Relaxed structures: R-3m Ge4As2Te7(0001) on Fm-3m Rb2Te(111)

9 cells of Ge4As2Te7(0001) on 4 of Rb2Te(111), with [11-20] along [10-1]; the film is strained by −3.4% and −3.4% in the plane and +3.4% along its normal. The learned potential PET-MAD placed the film on the substrate, for up to three pairs of terminations. DFT then relaxed up to 6 Å on each side of the interface, with the rest of the substrate held and the rest of the film rigid, and the same atoms of each slab alone.

The interface (18 As, 36 Ge, 32 Rb and 79 Te atoms), relaxed in r2SCAN+rVV10:
165
Lattice="12.0045 0 0 -6.0023 10.3962 0 0 0 56" pbc="T T F"
Rb -0.002 3.47 7.2
Rb 6 3.47 7.2
Rb -3.003 8.668 7.2
Rb 2.999 8.668 7.2
Te -0.002 0.005 8.382
Te 6 0.005 8.382
Te -3.003 5.203 8.382
Te 2.999 5.203 8.382
Rb 3.005 1.74 9.649
Rb 9.007 1.74 9.649
Rb 0.004 6.938 9.649
Rb 6.006 6.938 9.649
Rb 0 0 12.084
Rb 6.002 0 12.084
Rb -3.001 5.198 12.084
Rb 3.001 5.198 12.084
Te 3.001 1.733 13.309
Te 9.003 1.733 13.309
Te 0 6.931 13.309
Te 6.002 6.931 13.309
Rb 0 3.465 14.534
Rb 6.002 3.465 14.534
Rb -3.001 8.664 14.534
Rb 3.001 8.664 14.534
Rb 3.001 1.733 16.985
Rb 9.003 1.733 16.985
Rb 0 6.931 16.985
Rb 6.002 6.931 16.985
Te 0 3.465 18.21
Te 6.002 3.465 18.21
Te -3.001 8.664 18.21
Te 3.001 8.664 18.21
Rb 0 0 19.435
Rb 6.002 0 19.435
Rb -3.001 5.198 19.435
Rb 3.001 5.198 19.435
Rb 0 3.472 21.904
Rb 6.014 3.466 21.91
Rb -2.99 8.652 21.902
Rb 3.003 8.654 21.86
Te 0.018 0.003 23.099
Te 5.997 0.003 23.109
Te 3.007 5.179 23.115
Te -2.991 5.2 23.169
Rb 9.017 1.657 24.194
Rb 0.078 6.972 24.245
Rb 5.947 6.974 24.204
Rb 2.996 1.717 24.336
Te 2.912 6.263 27.422
Te 0.91 9.727 27.429
Te 4.909 9.724 27.428
Te 0.9 2.8 27.467
Te 4.927 2.802 27.48
Te -3.091 9.716 27.464
Te 8.909 2.814 27.572
Te -1.111 6.248 27.553
Te 6.93 6.244 27.565
As 0.9 0.477 29.009
As 4.891 0.474 29.02
As 8.897 0.455 29.049
As 2.895 3.934 29.017
As 0.909 7.411 29.037
As 4.885 7.41 29.044
As -1.098 3.934 29.135
As 6.885 3.93 29.148
As -3.106 7.416 29.131
Te 2.914 1.638 30.93
Te 8.917 5.103 30.944
Te 6.917 1.625 30.96
Te 10.917 1.626 30.958
Te 0.921 5.107 30.961
Te 4.907 5.109 30.961
Te -1.08 8.57 30.96
Te 2.915 8.566 30.985
Te 6.907 8.57 30.958
Ge 0.901 2.782 32.702
Ge 4.902 2.782 32.702
Ge 8.904 2.782 32.702
Ge -1.1 6.248 32.702
Ge 2.902 6.248 32.702
Ge 6.903 6.248 32.702
Ge -3.1 9.713 32.702
Ge 0.901 9.713 32.702
Ge 4.903 9.713 32.702
Te 0.898 0.493 34.532
Te 4.9 0.493 34.532
Te 8.901 0.493 34.532
Te -1.103 3.958 34.532
Te 2.899 3.958 34.532
Te 6.9 3.958 34.532
Te -3.103 7.423 34.532
Te 0.898 7.423 34.532
Te 4.9 7.423 34.532
Ge 2.902 1.628 36.319
Ge 6.904 1.628 36.319
Ge 10.905 1.628 36.319
Ge 0.901 5.094 36.319
Ge 4.903 5.094 36.319
Ge 8.904 5.094 36.319
Ge -1.099 8.559 36.319
Ge 2.902 8.559 36.319
Ge 6.904 8.559 36.319
Te 0.898 2.804 38.118
Te 4.9 2.804 38.118
Te 8.901 2.804 38.118
Te -1.103 6.269 38.118
Te 2.899 6.269 38.118
Te 6.9 6.269 38.118
Te -3.103 9.735 38.118
Te 0.898 9.735 38.118
Te 4.9 9.735 38.118
Ge 0.902 0.474 39.952
Ge 4.903 0.474 39.952
Ge 8.905 0.474 39.952
Ge -1.099 3.939 39.952
Ge 2.902 3.939 39.952
Ge 6.904 3.939 39.952
Ge -3.1 7.404 39.952
Ge 0.902 7.404 39.952
Ge 4.903 7.404 39.952
Te 2.899 1.647 41.711
Te 6.9 1.647 41.711
Te 10.902 1.647 41.711
Te 0.898 5.113 41.711
Te 4.9 5.113 41.711
Te 8.901 5.113 41.711
Te -1.103 8.578 41.711
Te 2.899 8.578 41.711
Te 6.9 8.578 41.711
Ge 0.903 2.783 43.573
Ge 4.905 2.783 43.573
Ge 8.906 2.783 43.573
Ge -1.098 6.249 43.573
Ge 2.904 6.249 43.573
Ge 6.905 6.249 43.573
Ge -3.098 9.714 43.573
Ge 0.903 9.714 43.573
Ge 4.905 9.714 43.573
Te 0.902 0.492 45.285
Te 4.904 0.492 45.285
Te 8.905 0.492 45.285
Te -1.099 3.958 45.285
Te 2.903 3.958 45.285
Te 6.904 3.958 45.285
Te -3.099 7.423 45.285
Te 0.902 7.423 45.285
Te 4.904 7.423 45.285
As 2.909 1.628 47.181
As 6.911 1.628 47.181
As 10.912 1.628 47.181
As 0.908 5.094 47.181
As 4.91 5.094 47.181
As 8.911 5.094 47.181
As -1.092 8.559 47.181
As 2.909 8.559 47.181
As 6.911 8.559 47.181
Te 0.9 2.804 48.786
Te 4.902 2.804 48.786
Te 8.903 2.804 48.786
Te -1.1 6.269 48.786
Te 2.901 6.269 48.786
Te 6.903 6.269 48.786
Te -3.101 9.735 48.786
Te 0.9 9.735 48.786
Te 4.902 9.735 48.786

The strained slab of R-3m Ge4As2Te7(0001) alone (18 As, 36 Ge and 63 Te atoms), relaxed in r2SCAN+rVV10:
117
Lattice="12.0045 0 0 -6.0023 10.3962 0 0 0 34.56" pbc="T T F"
Te 0.914 2.792 6.646
Te 4.916 2.792 6.646
Te 8.917 2.792 6.646
Te -1.087 6.257 6.646
Te 2.915 6.257 6.646
Te 6.916 6.257 6.646
Te -3.087 9.723 6.646
Te 0.914 9.723 6.646
Te 4.916 9.723 6.646
As 0.901 0.467 8.216
As 4.903 0.467 8.216
As 8.904 0.467 8.216
As -1.099 3.932 8.216
As 2.902 3.932 8.216
As 6.904 3.932 8.216
As -3.1 7.398 8.216
As 0.901 7.398 8.216
As 4.903 7.398 8.216
Te 2.919 1.633 10.11
Te 6.921 1.633 10.11
Te 10.922 1.633 10.11
Te 0.919 5.098 10.11
Te 4.92 5.098 10.11
Te 8.922 5.098 10.11
Te -1.082 8.563 10.11
Te 2.919 8.563 10.11
Te 6.921 8.563 10.11
Ge 0.908 2.777 11.848
Ge 4.909 2.777 11.848
Ge 8.911 2.777 11.848
Ge -1.093 6.243 11.848
Ge 2.909 6.243 11.848
Ge 6.91 6.243 11.848
Ge -3.094 9.708 11.848
Ge 0.908 9.708 11.848
Ge 4.909 9.708 11.848
Te 0.905 0.487 13.678
Te 4.906 0.487 13.678
Te 8.908 0.487 13.678
Te -1.096 3.953 13.678
Te 2.906 3.953 13.678
Te 6.907 3.953 13.678
Te -3.097 7.418 13.678
Te 0.905 7.418 13.678
Te 4.906 7.418 13.678
Ge 2.909 1.623 15.466
Ge 6.91 1.623 15.466
Ge 10.912 1.623 15.466
Ge 0.908 5.089 15.466
Ge 4.91 5.089 15.466
Ge 8.911 5.089 15.466
Ge -1.093 8.554 15.466
Ge 2.909 8.554 15.466
Ge 6.91 8.554 15.466
Te 0.905 2.799 17.264
Te 4.906 2.799 17.264
Te 8.908 2.799 17.264
Te -1.096 6.264 17.264
Te 2.906 6.264 17.264
Te 6.907 6.264 17.264
Te -3.097 9.729 17.264
Te 0.905 9.729 17.264
Te 4.906 9.729 17.264
Ge 0.908 0.469 19.099
Ge 4.91 0.469 19.099
Ge 8.911 0.469 19.099
Ge -1.092 3.934 19.099
Ge 2.909 3.934 19.099
Ge 6.911 3.934 19.099
Ge -3.093 7.399 19.099
Ge 0.908 7.399 19.099
Ge 4.91 7.399 19.099
Te 2.906 1.642 20.857
Te 6.907 1.642 20.857
Te 10.909 1.642 20.857
Te 0.905 5.108 20.857
Te 4.906 5.108 20.857
Te 8.908 5.108 20.857
Te -1.096 8.573 20.857
Te 2.906 8.573 20.857
Te 6.907 8.573 20.857
Ge 0.91 2.778 22.719
Ge 4.911 2.778 22.719
Ge 8.913 2.778 22.719
Ge -1.091 6.244 22.719
Ge 2.911 6.244 22.719
Ge 6.912 6.244 22.719
Ge -3.092 9.709 22.719
Ge 0.91 9.709 22.719
Ge 4.911 9.709 22.719
Te 0.909 0.487 24.431
Te 4.91 0.487 24.431
Te 8.912 0.487 24.431
Te -1.092 3.953 24.431
Te 2.909 3.953 24.431
Te 6.911 3.953 24.431
Te -3.093 7.418 24.431
Te 0.909 7.418 24.431
Te 4.91 7.418 24.431
As 2.916 1.623 26.327
As 6.917 1.623 26.327
As 10.919 1.623 26.327
As 0.915 5.088 26.327
As 4.917 5.088 26.327
As 8.918 5.088 26.327
As -1.086 8.554 26.327
As 2.916 8.554 26.327
As 6.917 8.554 26.327
Te 0.907 2.799 27.932
Te 4.909 2.799 27.932
Te 8.91 2.799 27.932
Te -1.094 6.264 27.932
Te 2.908 6.264 27.932
Te 6.909 6.264 27.932
Te -3.094 9.729 27.932
Te 0.907 9.729 27.932
Te 4.909 9.729 27.932
